Relaxed structures: Pnnm RuAs2(001) on P63mc ZnO(10-10)

1 cell of RuAs2(001) on 2 of ZnO(10-10), with [100] along [0001]; the film is strained by +4.4% and −4.2% in the plane and +0.5% along its normal. The learned potential PET-MAD placed the film on the substrate, for up to three pairs of terminations. DFT then relaxed up to 6 Å on each side of the interface, with the rest of the substrate held and the rest of the film rigid, and the same atoms of each slab alone.

The strained slab of Pnnm RuAs2(001) alone (30 As and 15 Ru atoms), relaxed in r2SCAN+rVV10:
45
Lattice="0 5.2019 0 -6.4641 0 0 0 0 34.56" pbc="T T F"
As -5.456 0.215 6.725
As -3.593 3.756 6.726
Ru -1.293 4.587 6.839
As -2.181 1.092 8.193
Ru -4.525 1.986 8.236
As -0.404 2.88 8.194
As -5.402 0.258 9.739
As -3.647 3.713 9.74
Ru -1.293 4.587 9.763
As -2.174 1.117 11.253
Ru -4.525 1.985 11.256
As -0.412 2.854 11.252
As -5.408 0.249 12.766
As -3.642 3.72 12.765
Ru -1.294 4.585 12.766
As -2.177 1.12 14.27
Ru -4.526 1.987 14.269
As -0.414 2.848 14.269
As -5.408 0.249 15.774
As -3.642 3.72 15.773
Ru -1.294 4.585 15.774
As -2.177 1.12 17.278
Ru -4.526 1.987 17.277
As -0.414 2.848 17.277
As -5.408 0.249 18.782
As -3.642 3.72 18.781
Ru -1.294 4.585 18.782
As -2.177 1.12 20.286
Ru -4.526 1.987 20.285
As -0.414 2.848 20.285
As -5.408 0.249 21.79
As -3.642 3.72 21.789
Ru -1.294 4.585 21.79
As -2.171 1.114 23.303
Ru -4.525 1.985 23.305
As -0.414 2.857 23.303
As -5.412 0.249 24.813
As -3.637 3.716 24.814
Ru -1.293 4.585 24.796
Ru -4.525 1.983 26.316
As -2.174 1.113 26.356
As -0.411 2.857 26.356
Ru -1.294 4.585 27.681
As -5.449 0.216 27.818
As -3.605 3.753 27.815
